Relaxed crystal structures

RuSb7Te16F48 (P1), relaxed in r2SCAN+rVV10:
{"group": "P1", "cell": {"a": 10.979, "b": 11.005, "c": 11.916, "alpha": 91.24, "beta": 111.97, "gamma": 96}, "sites": [["Ru", "1a", 0.2358, 0.0775, 0.0989], ["Sb", "1a", 0.2649, 0.4217, 0.4027], ["Sb", "1a", 0.9828, 0.8283, 0.3478], ["Sb", "1a", 0.0172, 0.1723, 0.652], ["Sb", "1a", 0.732, 0.5782, 0.5984], ["Sb", "1a", 0.7675, 0.9212, 0.9027], ["Sb", "1a", 0.4835, 0.3301, 0.8469], ["Sb", "1a", 0.5177, 0.6719, 0.1512], ["Te", "1a", 0.5853, 0.2825, 0.266], ["Te", "1a", 0.907, 0.2156, 0.231], ["Te", "1a", 0.6584, 0.1021, 0.1577], ["Te", "1a", 0.834, 0.3959, 0.3398], ["Te", "1a", 0.3383, 0.0347, 0.5143], ["Te", "1a", 0.6605, 0.9665, 0.4818], ["Te", "1a", 0.4116, 0.8543, 0.406], ["Te", "1a", 0.5875, 0.1469, 0.5905], ["Te", "1a", 0.0881, 0.7845, 0.7705], ["Te", "1a", 0.4086, 0.7207, 0.7326], ["Te", "1a", 0.1611, 0.6055, 0.6601], ["Te", "1a", 0.3355, 0.8995, 0.8433], ["Te", "1a", 0.8413, 0.5332, 0.0178], ["Te", "1a", 0.1629, 0.4643, 0.9843], ["Te", "1a", 0.9142, 0.3517, 0.9106], ["Te", "1a", 0.0898, 0.6462, 0.0912], ["F", "1a", 0.8174, 0.8813, 0.3216], ["F", "1a", 0.6827, 0.6186, 0.1763], ["F", "1a", 0.9416, 0.1131, 0.4871], ["F", "1a", 0.5577, 0.3885, 0.012], ["F", "1a", 0.0674, 0.3271, 0.6068], ["F", "1a", 0.4321, 0.1754, 0.8916], ["F", "1a", 0.402, 0.0241, 0.1218], ["F", "1a", 0.0963, 0.4746, 0.3788], ["F", "1a", 0.6717, 0.5152, 0.4341], ["F", "1a", 0.8257, 0.984, 0.0669], ["F", "1a", 0.2965, 0.2281, 0.0567], ["F", "1a", 0.203, 0.2692, 0.4449], ["F", "1a", 0.5671, 0.6316, 0.5738], ["F", "1a", 0.4302, 0.3684, 0.4285], ["F", "1a", 0.6949, 0.8627, 0.7377], ["F", "1a", 0.308, 0.1378, 0.2606], ["F", "1a", 0.8197, 0.0759, 0.8585], ["F", "1a", 0.184, 0.9259, 0.1444], ["F", "1a", 0.1516, 0.7755, 0.3716], ["F", "1a", 0.8489, 0.2247, 0.6308], ["F", "1a", 0.4244, 0.2677, 0.6825], ["F", "1a", 0.5773, 0.7347, 0.3155], ["F", "1a", 0.0453, 0.981, 0.3066], ["F", "1a", 0.9559, 0.0194, 0.694], ["F", "1a", 0.3181, 0.3825, 0.822], ["F", "1a", 0.1822, 0.1197, 0.6755], ["F", "1a", 0.4428, 0.6123, 0.9866], ["F", "1a", 0.0558, 0.8873, 0.5127], ["F", "1a", 0.5692, 0.826, 0.1056], ["F", "1a", 0.9308, 0.6738, 0.3924], ["F", "1a", 0.9002, 0.5251, 0.6207], ["F", "1a", 0.5986, 0.9739, 0.8785], ["F", "1a", 0.1742, 0.0156, 0.9361], ["F", "1a", 0.3239, 0.4856, 0.5665], ["F", "1a", 0.7939, 0.7307, 0.5561], ["F", "1a", 0.7052, 0.7683, 0.9437], ["F", "1a", 0.0738, 0.1302, 0.0757], ["F", "1a", 0.933, 0.8682, 0.9291], ["F", "1a", 0.1914, 0.3613, 0.2382], ["F", "1a", 0.8073, 0.6377, 0.7632], ["F", "1a", 0.3169, 0.5756, 0.3567], ["F", "1a", 0.681, 0.424, 0.6442], ["F", "1a", 0.6521, 0.2773, 0.8698], ["F", "1a", 0.3496, 0.7253, 0.1287], ["F", "1a", 0.9247, 0.7657, 0.1836], ["F", "1a", 0.0781, 0.2341, 0.8167], ["F", "1a", 0.5451, 0.4833, 0.8059], ["F", "1a", 0.4555, 0.5195, 0.1934]]}

PdSb7Te16F48 (P1), relaxed in r2SCAN+rVV10:
{"group": "P1", "cell": {"a": 10.933, "b": 10.901, "c": 11.68, "alpha": 89.39, "beta": 111.72, "gamma": 96.46}, "sites": [["Pd", "1a", 0.2432, 0.0788, 0.0984], ["Sb", "1a", 0.2623, 0.4251, 0.4092], ["Sb", "1a", 0.9849, 0.8249, 0.3498], ["Sb", "1a", 0.0158, 0.1732, 0.6516], ["Sb", "1a", 0.7325, 0.5744, 0.6026], ["Sb", "1a", 0.7632, 0.9184, 0.9021], ["Sb", "1a", 0.4892, 0.3336, 0.848], ["Sb", "1a", 0.5241, 0.6724, 0.1505], ["Te", "1a", 0.5777, 0.2794, 0.2649], ["Te", "1a", 0.9034, 0.2097, 0.2255], ["Te", "1a", 0.6491, 0.0973, 0.1563], ["Te", "1a", 0.8281, 0.3933, 0.3322], ["Te", "1a", 0.3361, 0.0371, 0.5065], ["Te", "1a", 0.6599, 0.9654, 0.4769], ["Te", "1a", 0.4092, 0.8568, 0.3981], ["Te", "1a", 0.5868, 0.1489, 0.5834], ["Te", "1a", 0.0832, 0.7823, 0.787], ["Te", "1a", 0.399, 0.735, 0.7315], ["Te", "1a", 0.1594, 0.6054, 0.6728], ["Te", "1a", 0.3261, 0.9083, 0.8529], ["Te", "1a", 0.8548, 0.5353, 0.0283], ["Te", "1a", 0.1768, 0.4466, 0.9997], ["Te", "1a", 0.9345, 0.3274, 0.961], ["Te", "1a", 0.095, 0.6562, 0.064], ["F", "1a", 0.8183, 0.879, 0.3196], ["F", "1a", 0.6894, 0.6191, 0.1763], ["F", "1a", 0.9444, 0.1178, 0.4836], ["F", "1a", 0.5591, 0.3876, 0.0163], ["F", "1a", 0.0655, 0.3318, 0.6053], ["F", "1a", 0.4387, 0.1744, 0.8929], ["F", "1a", 0.4136, 0.0226, 0.1228], ["F", "1a", 0.0926, 0.4766, 0.3839], ["F", "1a", 0.6764, 0.5109, 0.4375], ["F", "1a", 0.8178, 0.9808, 0.0672], ["F", "1a", 0.3032, 0.2391, 0.0536], ["F", "1a", 0.206, 0.2708, 0.4602], ["F", "1a", 0.567, 0.63, 0.5722], ["F", "1a", 0.4292, 0.3746, 0.4342], ["F", "1a", 0.6959, 0.8618, 0.7355], ["F", "1a", 0.3178, 0.1397, 0.2652], ["F", "1a", 0.8151, 0.0758, 0.8545], ["F", "1a", 0.1904, 0.9197, 0.1474], ["F", "1a", 0.1552, 0.7726, 0.3788], ["F", "1a", 0.8455, 0.2243, 0.6258], ["F", "1a", 0.4342, 0.2738, 0.682], ["F", "1a", 0.5818, 0.7342, 0.3159], ["F", "1a", 0.049, 0.982, 0.3106], ["F", "1a", 0.9524, 0.0159, 0.6917], ["F", "1a", 0.3211, 0.382, 0.8211], ["F", "1a", 0.1818, 0.1213, 0.6753], ["F", "1a", 0.4478, 0.6125, 0.9847], ["F", "1a", 0.0516, 0.8792, 0.5177], ["F", "1a", 0.5749, 0.8282, 0.0997], ["F", "1a", 0.9296, 0.6673, 0.3939], ["F", "1a", 0.902, 0.5197, 0.6314], ["F", "1a", 0.5925, 0.9699, 0.8734], ["F", "1a", 0.1766, 0.0149, 0.929], ["F", "1a", 0.322, 0.4939, 0.5721], ["F", "1a", 0.7975, 0.7281, 0.557], ["F", "1a", 0.7028, 0.762, 0.9456], ["F", "1a", 0.0757, 0.1348, 0.0727], ["F", "1a", 0.9308, 0.8665, 0.9332], ["F", "1a", 0.1863, 0.3597, 0.2453], ["F", "1a", 0.8047, 0.6346, 0.7687], ["F", "1a", 0.3092, 0.5782, 0.3498], ["F", "1a", 0.6807, 0.4192, 0.6537], ["F", "1a", 0.6601, 0.2825, 0.8763], ["F", "1a", 0.3557, 0.7265, 0.1263], ["F", "1a", 0.9317, 0.7679, 0.1833], ["F", "1a", 0.0731, 0.2304, 0.8177], ["F", "1a", 0.548, 0.4915, 0.8073], ["F", "1a", 0.4632, 0.5179, 0.1983]]}

ReSb7Te16F48 (P1), relaxed in r2SCAN+rVV10:
{"group": "P1", "cell": {"a": 10.977, "b": 11.028, "c": 11.902, "alpha": 91.11, "beta": 111.59, "gamma": 96.31}, "sites": [["Re", "1a", 0.2339, 0.0808, 0.0983], ["Sb", "1a", 0.2675, 0.4225, 0.4032], ["Sb", "1a", 0.9826, 0.8283, 0.3474], ["Sb", "1a", 0.0174, 0.1718, 0.6525], ["Sb", "1a", 0.7335, 0.5785, 0.5972], ["Sb", "1a", 0.7685, 0.9214, 0.9024], ["Sb", "1a", 0.4825, 0.3286, 0.8476], ["Sb", "1a", 0.5168, 0.6707, 0.1524], ["Te", "1a", 0.5897, 0.2824, 0.2677], ["Te", "1a", 0.9093, 0.2147, 0.2297], ["Te", "1a", 0.66, 0.1014, 0.1589], ["Te", "1a", 0.8383, 0.3951, 0.3394], ["Te", "1a", 0.3386, 0.034, 0.516], ["Te", "1a", 0.6609, 0.9666, 0.4828], ["Te", "1a", 0.4121, 0.8542, 0.4076], ["Te", "1a", 0.5878, 0.1464, 0.5913], ["Te", "1a", 0.0891, 0.7842, 0.7668], ["Te", "1a", 0.4116, 0.7177, 0.7342], ["Te", "1a", 0.163, 0.6044, 0.6592], ["Te", "1a", 0.3379, 0.8972, 0.8427], ["Te", "1a", 0.8386, 0.5334, 0.0164], ["Te", "1a", 0.1601, 0.4662, 0.9823], ["Te", "1a", 0.9122, 0.352, 0.9104], ["Te", "1a", 0.0872, 0.6462, 0.0907], ["F", "1a", 0.8176, 0.8804, 0.3229], ["F", "1a", 0.6815, 0.6179, 0.1773], ["F", "1a", 0.9434, 0.113, 0.4879], ["F", "1a", 0.5559, 0.3874, 0.0121], ["F", "1a", 0.0688, 0.3266, 0.6075], ["F", "1a", 0.4295, 0.1744, 0.8929], ["F", "1a", 0.406, 0.0271, 0.1256], ["F", "1a", 0.0995, 0.4751, 0.3806], ["F", "1a", 0.6741, 0.5159, 0.4332], ["F", "1a", 0.8259, 0.9833, 0.0664], ["F", "1a", 0.2945, 0.2317, 0.0557], ["F", "1a", 0.2048, 0.2696, 0.4444], ["F", "1a", 0.5689, 0.6309, 0.5737], ["F", "1a", 0.4322, 0.3695, 0.428], ["F", "1a", 0.6963, 0.8623, 0.7379], ["F", "1a", 0.3021, 0.1415, 0.2599], ["F", "1a", 0.8185, 0.0764, 0.8568], ["F", "1a", 0.1813, 0.9293, 0.1447], ["F", "1a", 0.151, 0.7766, 0.3695], ["F", "1a", 0.8493, 0.2238, 0.631], ["F", "1a", 0.424, 0.2661, 0.6836], ["F", "1a", 0.5755, 0.734, 0.3162], ["F", "1a", 0.0448, 0.9811, 0.3055], ["F", "1a", 0.9556, 0.0188, 0.6944], ["F", "1a", 0.3177, 0.3815, 0.8226], ["F", "1a", 0.1822, 0.1194, 0.6766], ["F", "1a", 0.4427, 0.6112, 0.988], ["F", "1a", 0.0562, 0.8876, 0.5119], ["F", "1a", 0.569, 0.8246, 0.1062], ["F", "1a", 0.9316, 0.6737, 0.3929], ["F", "1a", 0.9017, 0.5264, 0.6189], ["F", "1a", 0.5994, 0.9722, 0.8792], ["F", "1a", 0.1739, 0.0184, 0.936], ["F", "1a", 0.326, 0.4844, 0.5675], ["F", "1a", 0.7953, 0.7314, 0.5552], ["F", "1a", 0.707, 0.7681, 0.9438], ["F", "1a", 0.0666, 0.135, 0.0711], ["F", "1a", 0.9343, 0.8704, 0.9278], ["F", "1a", 0.1948, 0.3643, 0.2385], ["F", "1a", 0.8082, 0.6375, 0.7618], ["F", "1a", 0.3198, 0.5773, 0.3588], ["F", "1a", 0.6825, 0.424, 0.6431], ["F", "1a", 0.6503, 0.2754, 0.8703], ["F", "1a", 0.3488, 0.7238, 0.1298], ["F", "1a", 0.9239, 0.7659, 0.1833], ["F", "1a", 0.0771, 0.2335, 0.8169], ["F", "1a", 0.5455, 0.4812, 0.806], ["F", "1a", 0.454, 0.5184, 0.1947]]}

AgSb7Te16F48 (P1), relaxed in r2SCAN+rVV10:
{"group": "P1", "cell": {"a": 11.051, "b": 10.885, "c": 11.489, "alpha": 84.69, "beta": 109.98, "gamma": 98.39}, "sites": [["Ag", "1a", 0.2062, 0.0299, 0.1111], ["Sb", "1a", 0.2827, 0.4255, 0.4215], ["Sb", "1a", 0.9868, 0.8287, 0.3412], ["Sb", "1a", 0.0011, 0.1705, 0.6367], ["Sb", "1a", 0.7395, 0.5648, 0.6116], ["Sb", "1a", 0.7472, 0.9273, 0.8891], ["Sb", "1a", 0.4848, 0.3192, 0.8619], ["Sb", "1a", 0.513, 0.6792, 0.1546], ["Te", "1a", 0.6039, 0.3044, 0.2825], ["Te", "1a", 0.9249, 0.2145, 0.2302], ["Te", "1a", 0.6338, 0.0871, 0.2035], ["Te", "1a", 0.8406, 0.4245, 0.275], ["Te", "1a", 0.3324, 0.0456, 0.4828], ["Te", "1a", 0.6605, 0.9602, 0.4634], ["Te", "1a", 0.4098, 0.8446, 0.4094], ["Te", "1a", 0.5905, 0.1491, 0.5618], ["Te", "1a", 0.0843, 0.7717, 0.7783], ["Te", "1a", 0.4009, 0.7435, 0.7212], ["Te", "1a", 0.1706, 0.6067, 0.6718], ["Te", "1a", 0.3127, 0.9162, 0.8352], ["Te", "1a", 0.8485, 0.5363, 0.0272], ["Te", "1a", 0.1686, 0.4197, 0.9787], ["Te", "1a", 0.9293, 0.2941, 0.9847], ["Te", "1a", 0.1062, 0.6227, 0.1083], ["F", "1a", 0.8328, 0.8981, 0.3199], ["F", "1a", 0.6743, 0.6236, 0.1792], ["F", "1a", 0.9316, 0.1237, 0.4673], ["F", "1a", 0.5234, 0.3965, 0.0138], ["F", "1a", 0.0526, 0.3321, 0.583], ["F", "1a", 0.4369, 0.1659, 0.9372], ["F", "1a", 0.4446, 0.0402, 0.1757], ["F", "1a", 0.1151, 0.4755, 0.3871], ["F", "1a", 0.7022, 0.5111, 0.4488], ["F", "1a", 0.7982, 0.9899, 0.0499], ["F", "1a", 0.257, 0.2761, 0.048], ["F", "1a", 0.225, 0.2617, 0.4699], ["F", "1a", 0.5726, 0.6112, 0.5728], ["F", "1a", 0.4471, 0.3746, 0.4507], ["F", "1a", 0.6845, 0.8711, 0.7241], ["F", "1a", 0.2934, 0.125, 0.3172], ["F", "1a", 0.8006, 0.087, 0.8286], ["F", "1a", 0.1142, 0.8046, 0.0931], ["F", "1a", 0.1476, 0.7662, 0.364], ["F", "1a", 0.8332, 0.2232, 0.6057], ["F", "1a", 0.4521, 0.2397, 0.7116], ["F", "1a", 0.5745, 0.7307, 0.3215], ["F", "1a", 0.057, 0.9772, 0.2723], ["F", "1a", 0.9344, 0.0089, 0.678], ["F", "1a", 0.3125, 0.3577, 0.8116], ["F", "1a", 0.1624, 0.1187, 0.6577], ["F", "1a", 0.4423, 0.6321, 0.989], ["F", "1a", 0.0658, 0.8965, 0.4991], ["F", "1a", 0.57, 0.8425, 0.107], ["F", "1a", 0.9301, 0.677, 0.4102], ["F", "1a", 0.9118, 0.5218, 0.6547], ["F", "1a", 0.581, 0.9813, 0.8552], ["F", "1a", 0.1985, -0.0023, 0.9175], ["F", "1a", 0.3286, 0.476, 0.5849], ["F", "1a", 0.7984, 0.7274, 0.5635], ["F", "1a", 0.6843, 0.7697, 0.9433], ["F", "1a", 0.0266, 0.1442, 0.0351], ["F", "1a", 0.9098, 0.8754, 0.9168], ["F", "1a", 0.2254, 0.3756, 0.2557], ["F", "1a", 0.7909, 0.6184, 0.7767], ["F", "1a", 0.3368, 0.5874, 0.3681], ["F", "1a", 0.6912, 0.4015, 0.6658], ["F", "1a", 0.6581, 0.2753, 0.9222], ["F", "1a", 0.3508, 0.7351, 0.136], ["F", "1a", 0.9143, 0.7629, 0.183], ["F", "1a", 0.0504, 0.2171, 0.8017], ["F", "1a", 0.545, 0.4722, 0.7984], ["F", "1a", 0.45, 0.5205, 0.2064]]}

AuSb7Te16F48 (P1), relaxed in r2SCAN+rVV10:
{"group": "P1", "cell": {"a": 10.863, "b": 10.95, "c": 11.381, "alpha": 85.79, "beta": 106.47, "gamma": 100.08}, "sites": [["Au", "1a", 0.238, 0.0984, 0.1037], ["Sb", "1a", 0.2767, 0.4088, 0.4145], ["Sb", "1a", 0.9814, 0.8314, 0.3352], ["Sb", "1a", 0.0027, 0.1738, 0.645], ["Sb", "1a", 0.7345, 0.5757, 0.5911], ["Sb", "1a", 0.7625, 0.9343, 0.9053], ["Sb", "1a", 0.4902, 0.3229, 0.8588], ["Sb", "1a", 0.5167, 0.6804, 0.1562], ["Te", "1a", 0.5843, 0.2879, 0.2856], ["Te", "1a", 0.9073, 0.2148, 0.2309], ["Te", "1a", 0.6437, 0.0976, 0.1865], ["Te", "1a", 0.8379, 0.4032, 0.3277], ["Te", "1a", 0.3223, 0.0354, 0.5278], ["Te", "1a", 0.6389, 0.9465, 0.4699], ["Te", "1a", 0.4052, 0.81, 0.4941], ["Te", "1a", 0.5871, 0.1465, 0.5686], ["Te", "1a", 0.0793, 0.7798, 0.764], ["Te", "1a", 0.4276, 0.7228, 0.7439], ["Te", "1a", 0.1767, 0.5998, 0.6803], ["Te", "1a", 0.3196, 0.9306, 0.8311], ["Te", "1a", 0.8395, 0.55, 0.0172], ["Te", "1a", 0.1715, 0.4611, 1.0151], ["Te", "1a", 0.9208, 0.3383, 0.9743], ["Te", "1a", 0.0839, 0.68, 0.0303], ["F", "1a", 0.8201, 0.8802, 0.3247], ["F", "1a", 0.6815, 0.6377, 0.1756], ["F", "1a", 0.9404, 0.1168, 0.4808], ["F", "1a", 0.5606, 0.3876, 0.0189], ["F", "1a", 0.06, 0.3341, 0.5881], ["F", "1a", 0.438, 0.1643, 0.9248], ["F", "1a", 0.4067, 0.0391, 0.1563], ["F", "1a", 0.1037, 0.4456, 0.371], ["F", "1a", 0.6861, 0.5188, 0.4276], ["F", "1a", 0.8148, 0.9957, 0.0669], ["F", "1a", 0.3228, 0.2668, 0.0839], ["F", "1a", 0.2209, 0.247, 0.4727], ["F", "1a", 0.5669, 0.6186, 0.5648], ["F", "1a", 0.4478, 0.373, 0.4534], ["F", "1a", 0.695, 0.8755, 0.7428], ["F", "1a", 0.3119, 0.0701, 0.3563], ["F", "1a", 0.8174, 0.0942, 0.8468], ["F", "1a", 0.1584, 0.929, 0.1192], ["F", "1a", 0.1457, 0.7853, 0.3459], ["F", "1a", 0.8345, 0.2227, 0.6165], ["F", "1a", 0.4355, 0.2521, 0.7003], ["F", "1a", 0.5615, 0.7294, 0.3217], ["F", "1a", 0.046, 0.9969, 0.2973], ["F", "1a", 0.9379, 0.0126, 0.6936], ["F", "1a", 0.3264, 0.3683, 0.8382], ["F", "1a", 0.1656, 0.1267, 0.6609], ["F", "1a", 0.4553, 0.6336, 0.9882], ["F", "1a", 0.0513, 0.8743, 0.5041], ["F", "1a", 0.5696, 0.8454, 0.1082], ["F", "1a", 0.9269, 0.6674, 0.3848], ["F", "1a", 0.9041, 0.534, 0.6174], ["F", "1a", 0.5964, 0.9821, 0.885], ["F", "1a", 0.197, 0.0217, 0.8775], ["F", "1a", 0.3111, 0.4715, 0.5733], ["F", "1a", 0.7951, 0.7362, 0.5374], ["F", "1a", 0.6994, 0.774, 0.9585], ["F", "1a", 0.0718, 0.1565, 0.0583], ["F", "1a", 0.9237, 0.8833, 0.921], ["F", "1a", 0.237, 0.3347, 0.2614], ["F", "1a", 0.7887, 0.6366, 0.7517], ["F", "1a", 0.3262, 0.5695, 0.3551], ["F", "1a", 0.6834, 0.4132, 0.6461], ["F", "1a", 0.6556, 0.2737, 0.8788], ["F", "1a", 0.3481, 0.7216, 0.1351], ["F", "1a", 0.9247, 0.7854, 0.1692], ["F", "1a", 0.0512, 0.2334, 0.8053], ["F", "1a", 0.5494, 0.4788, 0.7956], ["F", "1a", 0.4572, 0.5151, 0.1992]]}

WSb7Te16F48 (P1), relaxed in r2SCAN+rVV10:
{"group": "P1", "cell": {"a": 11.11, "b": 11.201, "c": 11.548, "alpha": 90.07, "beta": 109.42, "gamma": 98.89}, "sites": [["W", "1a", 0.226, 0.0817, 0.0915], ["Sb", "1a", 0.2694, 0.4174, 0.4037], ["Sb", "1a", 0.9847, 0.8346, 0.3399], ["Sb", "1a", 0.018, 0.168, 0.6577], ["Sb", "1a", 0.734, 0.5821, 0.5935], ["Sb", "1a", 0.767, 0.9219, 0.9073], ["Sb", "1a", 0.4791, 0.3268, 0.8476], ["Sb", "1a", 0.5117, 0.6695, 0.1555], ["Te", "1a", 0.6002, 0.2915, 0.2784], ["Te", "1a", 0.9117, 0.2172, 0.2368], ["Te", "1a", 0.667, 0.1002, 0.1837], ["Te", "1a", 0.8447, 0.4098, 0.3271], ["Te", "1a", 0.3454, 0.0359, 0.524], ["Te", "1a", 0.6602, 0.9613, 0.4822], ["Te", "1a", 0.4119, 0.8476, 0.4247], ["Te", "1a", 0.5937, 0.1498, 0.5802], ["Te", "1a", 0.0925, 0.7875, 0.7569], ["Te", "1a", 0.4108, 0.7053, 0.7288], ["Te", "1a", 0.1617, 0.5937, 0.6716], ["Te", "1a", 0.3426, 0.8989, 0.8156], ["Te", "1a", 0.8349, 0.5384, 0.0175], ["Te", "1a", 0.1474, 0.4642, 0.9693], ["Te", "1a", 0.8981, 0.3528, 0.9125], ["Te", "1a", 0.0856, 0.6449, 0.082], ["F", "1a", 0.8241, 0.8813, 0.3211], ["F", "1a", 0.6741, 0.6261, 0.1746], ["F", "1a", 0.948, 0.1088, 0.4916], ["F", "1a", 0.5453, 0.3875, 0.0134], ["F", "1a", 0.0724, 0.3229, 0.6111], ["F", "1a", 0.4215, 0.1735, 0.8971], ["F", "1a", 0.3866, 0.0356, 0.1171], ["F", "1a", 0.1038, 0.4644, 0.3791], ["F", "1a", 0.6807, 0.523, 0.4263], ["F", "1a", 0.8228, 0.984, 0.0737], ["F", "1a", 0.2901, 0.2316, 0.0525], ["F", "1a", 0.2043, 0.2631, 0.4445], ["F", "1a", 0.5713, 0.6261, 0.5716], ["F", "1a", 0.4307, 0.37, 0.4264], ["F", "1a", 0.6982, 0.8624, 0.7411], ["F", "1a", 0.2874, 0.1368, 0.2538], ["F", "1a", 0.8215, 0.0773, 0.8609], ["F", "1a", 0.1732, 0.93, 0.1349], ["F", "1a", 0.148, 0.7863, 0.3567], ["F", "1a", 0.8544, 0.217, 0.6369], ["F", "1a", 0.4266, 0.2636, 0.6823], ["F", "1a", 0.5689, 0.7298, 0.3225], ["F", "1a", 0.0464, 0.9866, 0.2905], ["F", "1a", 0.9563, 0.015, 0.704], ["F", "1a", 0.3175, 0.375, 0.8224], ["F", "1a", 0.1799, 0.1211, 0.6818], ["F", "1a", 0.4401, 0.6124, 0.9885], ["F", "1a", 0.0599, 0.8967, 0.5049], ["F", "1a", 0.5617, 0.8265, 0.1096], ["F", "1a", 0.9339, 0.6805, 0.3908], ["F", "1a", 0.8993, 0.5357, 0.6151], ["F", "1a", 0.603, 0.9702, 0.8858], ["F", "1a", 0.1781, 0.0252, 0.9299], ["F", "1a", 0.3215, 0.4747, 0.5711], ["F", "1a", 0.7963, 0.7362, 0.5503], ["F", "1a", 0.7048, 0.7687, 0.9521], ["F", "1a", 0.0683, 0.1258, 0.068], ["F", "1a", 0.931, 0.879, 0.9306], ["F", "1a", 0.2035, 0.3591, 0.2364], ["F", "1a", 0.802, 0.6395, 0.7604], ["F", "1a", 0.3226, 0.5738, 0.3602], ["F", "1a", 0.6812, 0.4255, 0.638], ["F", "1a", 0.6427, 0.2759, 0.873], ["F", "1a", 0.3469, 0.7161, 0.1373], ["F", "1a", 0.9266, 0.7708, 0.1741], ["F", "1a", 0.0725, 0.2285, 0.8251], ["F", "1a", 0.5456, 0.4784, 0.8024], ["F", "1a", 0.4514, 0.515, 0.1991]]}

PtSb7Te16F48 (P1), relaxed in r2SCAN+rVV10:
{"group": "P1", "cell": {"a": 10.946, "b": 10.904, "c": 11.722, "alpha": 89.81, "beta": 112.21, "gamma": 96.08}, "sites": [["Pt", "1a", 0.2442, 0.0761, 0.1038], ["Sb", "1a", 0.2631, 0.4239, 0.4059], ["Sb", "1a", 0.9844, 0.8259, 0.3495], ["Sb", "1a", 0.0158, 0.172, 0.6513], ["Sb", "1a", 0.7325, 0.5756, 0.6019], ["Sb", "1a", 0.7645, 0.9194, 0.9006], ["Sb", "1a", 0.488, 0.3318, 0.8481], ["Sb", "1a", 0.5223, 0.6718, 0.1475], ["Te", "1a", 0.5791, 0.2777, 0.2684], ["Te", "1a", 0.9019, 0.2121, 0.2236], ["Te", "1a", 0.652, 0.0963, 0.1588], ["Te", "1a", 0.8278, 0.3928, 0.3339], ["Te", "1a", 0.3371, 0.0337, 0.5099], ["Te", "1a", 0.6591, 0.9669, 0.4744], ["Te", "1a", 0.4096, 0.8565, 0.3954], ["Te", "1a", 0.586, 0.1477, 0.5863], ["Te", "1a", 0.0862, 0.7815, 0.7849], ["Te", "1a", 0.4003, 0.7355, 0.7269], ["Te", "1a", 0.1606, 0.6068, 0.6673], ["Te", "1a", 0.3271, 0.9075, 0.8503], ["Te", "1a", 0.8516, 0.5332, 0.0246], ["Te", "1a", 0.1733, 0.4526, 0.9936], ["Te", "1a", 0.9284, 0.3364, 0.9378], ["Te", "1a", 0.0951, 0.6529, 0.0769], ["F", "1a", 0.8167, 0.8785, 0.3187], ["F", "1a", 0.6884, 0.6178, 0.1759], ["F", "1a", 0.9396, 0.116, 0.4834], ["F", "1a", 0.5597, 0.3861, 0.0164], ["F", "1a", 0.0645, 0.3296, 0.6043], ["F", "1a", 0.4381, 0.1733, 0.8926], ["F", "1a", 0.4156, 0.016, 0.1309], ["F", "1a", 0.093, 0.4761, 0.379], ["F", "1a", 0.6735, 0.5122, 0.4364], ["F", "1a", 0.8183, 0.981, 0.0661], ["F", "1a", 0.3074, 0.2354, 0.0586], ["F", "1a", 0.2051, 0.2694, 0.4533], ["F", "1a", 0.5669, 0.6309, 0.5734], ["F", "1a", 0.4308, 0.3729, 0.434], ["F", "1a", 0.6967, 0.8635, 0.7332], ["F", "1a", 0.3201, 0.1402, 0.2724], ["F", "1a", 0.8158, 0.0766, 0.8541], ["F", "1a", 0.1894, 0.9169, 0.1547], ["F", "1a", 0.1558, 0.7744, 0.3792], ["F", "1a", 0.8465, 0.2246, 0.6292], ["F", "1a", 0.4316, 0.2709, 0.6818], ["F", "1a", 0.5798, 0.7351, 0.3128], ["F", "1a", 0.0467, 0.9827, 0.3104], ["F", "1a", 0.9538, 0.0159, 0.6924], ["F", "1a", 0.3199, 0.3813, 0.8204], ["F", "1a", 0.1813, 0.1194, 0.6729], ["F", "1a", 0.4472, 0.6117, 0.9815], ["F", "1a", 0.0519, 0.8814, 0.5172], ["F", "1a", 0.5739, 0.8268, 0.0976], ["F", "1a", 0.9312, 0.6686, 0.3938], ["F", "1a", 0.9019, 0.521, 0.6287], ["F", "1a", 0.5931, 0.9711, 0.8708], ["F", "1a", 0.1757, 0.0109, 0.9329], ["F", "1a", 0.3216, 0.4906, 0.5699], ["F", "1a", 0.7954, 0.7291, 0.5564], ["F", "1a", 0.7035, 0.7634, 0.9421], ["F", "1a", 0.0752, 0.1343, 0.0763], ["F", "1a", 0.9322, 0.8671, 0.9323], ["F", "1a", 0.1895, 0.3622, 0.2405], ["F", "1a", 0.8071, 0.6356, 0.7684], ["F", "1a", 0.3126, 0.5783, 0.3523], ["F", "1a", 0.6822, 0.4204, 0.6526], ["F", "1a", 0.6588, 0.28, 0.8751], ["F", "1a", 0.3533, 0.7264, 0.1217], ["F", "1a", 0.9305, 0.767, 0.1833], ["F", "1a", 0.078, 0.23, 0.8182], ["F", "1a", 0.5472, 0.4885, 0.8072], ["F", "1a", 0.4605, 0.5184, 0.1943]]}
